Relaxed structures: Sr4Pd5Zn3

In Sr4Pd5Zn3, one Zn atom in 9 (site 2 of 2) was replaced by Mg, In or Hg. All runs used one cell of 36 atoms, in which the atoms and the lattice relaxed.

Mg substituting for Zn (site 2 of 2) in Sr4Pd5Zn3 (P-6m2), 1 in 9, relaxed in r2SCAN:
{"group": "P31m", "cell": {"a": 7.672, "c": 16.951}, "sites": [["Mg", "1a", 0, 0, 0.2483], ["Pd", "1a", 0, 0, 0.0028], ["Pd", "1a", 0, 0, 0.4993], ["Pd", "2b", "1/3", "2/3", 0.502], ["Pd", "2b", "1/3", "2/3", 0.9966], ["Pd", "3c", 0, 0.3324, 0.9983], ["Pd", "3c", 0, 0.3333, 0.7485], ["Pd", "3c", 0, 0.3409, 0.2519], ["Sr", "3c", 0, 0.6562, 0.1175], ["Sr", "3c", 0, 0.6596, 0.3778], ["Sr", "3c", 0, 0.6663, 0.6262], ["Sr", "3c", 0, 0.6685, 0.8783], ["Zn", "1a", 0, 0, 0.7492], ["Zn", "2b", "1/3", "2/3", 0.2505], ["Zn", "2b", "1/3", "2/3", 0.7505], ["Zn", "3c", 0, 0.3319, 0.5019]]}

Mg substituting for Zn (site 2 of 2) in Sr4Pd5Zn3 (P-6m2), 1 in 9, relaxed in PBEsol:
{"group": "P31m", "cell": {"a": 7.624, "c": 16.591}, "sites": [["Mg", "1a", 0, 0, 0.247], ["Pd", "1a", 0, 0, 0.0039], ["Pd", "1a", 0, 0, 0.4994], ["Pd", "2b", "1/3", "2/3", 0.5019], ["Pd", "2b", "1/3", "2/3", 0.9964], ["Pd", "3c", 0, 0.3323, 0.9985], ["Pd", "3c", 0, 0.3333, 0.7481], ["Pd", "3c", 0, 0.341, 0.2525], ["Sr", "3c", 0, 0.655, 0.1183], ["Sr", "3c", 0, 0.6604, 0.3778], ["Sr", "3c", 0, 0.6662, 0.626], ["Sr", "3c", 0, 0.669, 0.8777], ["Zn", "1a", 0, 0, 0.7485], ["Zn", "2b", "1/3", "2/3", 0.2512], ["Zn", "2b", "1/3", "2/3", 0.7503], ["Zn", "3c", 0, 0.3321, 0.5018]]}

Mg substituting for Zn (site 2 of 2) in Sr4Pd5Zn3 (P-6m2), 1 in 9, relaxed in HSE06:
{"group": "P31m", "cell": {"a": 7.764, "c": 16.904}, "sites": [["Mg", "1a", 0, 0, 0.2464], ["Pd", "1a", 0, 0, 0.0041], ["Pd", "1a", 0, 0, 0.4996], ["Pd", "2b", "1/3", "2/3", 0.5016], ["Pd", "2b", "1/3", "2/3", 0.9965], ["Pd", "3c", 0, 0.3323, 0.9985], ["Pd", "3c", 0, 0.3333, 0.7486], ["Pd", "3c", 0, 0.3392, 0.2519], ["Sr", "3c", 0, 0.6557, 0.1159], ["Sr", "3c", 0, 0.661, 0.3773], ["Sr", "3c", 0, 0.6661, 0.6263], ["Sr", "3c", 0, 0.669, 0.8803], ["Zn", "1a", 0, 0, 0.7493], ["Zn", "2b", "1/3", "2/3", 0.2503], ["Zn", "2b", "1/3", "2/3", 0.7512], ["Zn", "3c", 0, 0.3321, 0.5017]]}

In substituting for Zn (site 2 of 2) in Sr4Pd5Zn3 (P-6m2), 1 in 9, relaxed in r2SCAN:
{"group": "P31m", "cell": {"a": 7.686, "c": 16.943}, "sites": [["In", "1a", 0, 0, 0.25], ["Pd", "1a", 0, 0, 0.0003], ["Pd", "1a", 0, 0, 0.4995], ["Pd", "2b", "1/3", "2/3", 0.5031], ["Pd", "2b", "1/3", "2/3", 0.9969], ["Pd", "3c", 0, 0.3329, 0.9976], ["Pd", "3c", 0, 0.3334, 0.7483], ["Pd", "3c", 0, 0.3457, 0.2516], ["Sr", "3c", 0, 0.6602, 0.3778], ["Sr", "3c", 0, 0.6603, 0.1173], ["Sr", "3c", 0, 0.6669, 0.6267], ["Sr", "3c", 0, 0.6676, 0.8782], ["Zn", "1a", 0, 0, 0.7499], ["Zn", "2b", "1/3", "2/3", 0.2499], ["Zn", "2b", "1/3", "2/3", 0.7501], ["Zn", "3c", 0, 0.3321, 0.5025]]}

In substituting for Zn (site 2 of 2) in Sr4Pd5Zn3 (P-6m2), 1 in 9, relaxed in PBEsol:
{"group": "P31m", "cell": {"a": 7.638, "c": 16.587}, "sites": [["In", "1a", 0, 0, 0.2499], ["Pd", "1a", 0, 0, 0.0011], ["Pd", "1a", 0, 0, 0.499], ["Pd", "2b", "1/3", "2/3", 0.5032], ["Pd", "2b", "1/3", "2/3", 0.9965], ["Pd", "3c", 0, 0.3328, 0.9976], ["Pd", "3c", 0, 0.3334, 0.7479], ["Pd", "3c", 0, 0.3452, 0.2521], ["Sr", "3c", 0, 0.6594, 0.1179], ["Sr", "3c", 0, 0.66, 0.3781], ["Sr", "3c", 0, 0.6668, 0.6265], ["Sr", "3c", 0, 0.668, 0.8776], ["Zn", "1a", 0, 0, 0.7493], ["Zn", "2b", "1/3", "2/3", 0.2503], ["Zn", "2b", "1/3", "2/3", 0.7499], ["Zn", "3c", 0, 0.3321, 0.5026]]}

In substituting for Zn (site 2 of 2) in Sr4Pd5Zn3 (P-6m2), 1 in 9, relaxed in HSE06:
{"group": "P31m", "cell": {"a": 7.777, "c": 16.899}, "sites": [["In", "1a", 0, 0, 0.2491], ["Pd", "1a", 0, 0, 0.0012], ["Pd", "1a", 0, 0, 0.4995], ["Pd", "2b", "1/3", "2/3", 0.5028], ["Pd", "2b", "1/3", "2/3", 0.9968], ["Pd", "3c", 0, 0.3329, 0.9978], ["Pd", "3c", 0, 0.3333, 0.7484], ["Pd", "3c", 0, 0.3438, 0.2513], ["Sr", "3c", 0, 0.6603, 0.1158], ["Sr", "3c", 0, 0.6608, 0.3772], ["Sr", "3c", 0, 0.6667, 0.627], ["Sr", "3c", 0, 0.668, 0.8803], ["Zn", "1a", 0, 0, 0.7502], ["Zn", "2b", "1/3", "2/3", 0.2494], ["Zn", "2b", "1/3", "2/3", 0.7508], ["Zn", "3c", 0, 0.332, 0.5024]]}

Hg substituting for Zn (site 2 of 2) in Sr4Pd5Zn3 (P-6m2), 1 in 9, relaxed in r2SCAN:
{"group": "P31m", "cell": {"a": 7.692, "c": 16.85}, "sites": [["Hg", "1a", 0, 0, 0.2486], ["Pd", "1a", 0, 0, 0], ["Pd", "1a", 0, 0, 0.5003], ["Pd", "2b", "1/3", "2/3", 0.501], ["Pd", "2b", "1/3", "2/3", 0.9988], ["Pd", "3c", 0, 0.3332, 0.9992], ["Pd", "3c", 0, 0.3333, 0.7484], ["Pd", "3c", 0, 0.3532, 0.2521], ["Sr", "3c", 0, 0.6646, 0.1191], ["Sr", "3c", 0, 0.6657, 0.3762], ["Sr", "3c", 0, 0.6667, 0.6258], ["Sr", "3c", 0, 0.667, 0.8788], ["Zn", "1a", 0, 0, 0.75], ["Zn", "2b", "1/3", "2/3", 0.2499], ["Zn", "2b", "1/3", "2/3", 0.7501], ["Zn", "3c", 0, 0.3332, 0.5009]]}

Hg substituting for Zn (site 2 of 2) in Sr4Pd5Zn3 (P-6m2), 1 in 9, relaxed in PBEsol:
{"group": "P31m", "cell": {"a": 7.641, "c": 16.512}, "sites": [["Hg", "1a", 0, 0, 0.2489], ["Pd", "1a", 0, 0, 0.5006], ["Pd", "1a", 0, 0, 0.9999], ["Pd", "2b", "1/3", "2/3", 0.5011], ["Pd", "2b", "1/3", "2/3", 0.9986], ["Pd", "3c", 0, 0.3332, 0.999], ["Pd", "3c", 0, 0.3333, 0.748], ["Pd", "3c", 0, 0.352, 0.2526], ["Sr", "3c", 0, 0.6646, 0.1198], ["Sr", "3c", 0, 0.6659, 0.3764], ["Sr", "3c", 0, 0.6666, 0.6257], ["Sr", "3c", 0, 0.667, 0.878], ["Zn", "1a", 0, 0, 0.7495], ["Zn", "2b", "1/3", "2/3", 0.2503], ["Zn", "2b", "1/3", "2/3", 0.7497], ["Zn", "3c", 0, 0.3332, 0.501]]}

Hg substituting for Zn (site 2 of 2) in Sr4Pd5Zn3 (P-6m2), 1 in 9, relaxed in HSE06:
{"group": "P31m", "cell": {"a": 7.784, "c": 16.808}, "sites": [["Hg", "1a", 0, 0, 0.2481], ["Pd", "1a", 0, 0, 0.5003], ["Pd", "1a", 0, 0, 0], ["Pd", "2b", "1/3", "2/3", 0.5009], ["Pd", "2b", "1/3", "2/3", 0.9988], ["Pd", "3c", 0, 0.3332, 0.9992], ["Pd", "3c", 0, 0.3333, 0.7485], ["Pd", "3c", 0, 0.3522, 0.2521], ["Sr", "3c", 0, 0.6648, 0.1174], ["Sr", "3c", 0, 0.666, 0.3756], ["Sr", "3c", 0, 0.6666, 0.6261], ["Sr", "3c", 0, 0.667, 0.8808], ["Zn", "1a", 0, 0, 0.7505], ["Zn", "2b", "1/3", "2/3", 0.2494], ["Zn", "2b", "1/3", "2/3", 0.7506], ["Zn", "3c", 0, 0.3332, 0.5008]]}
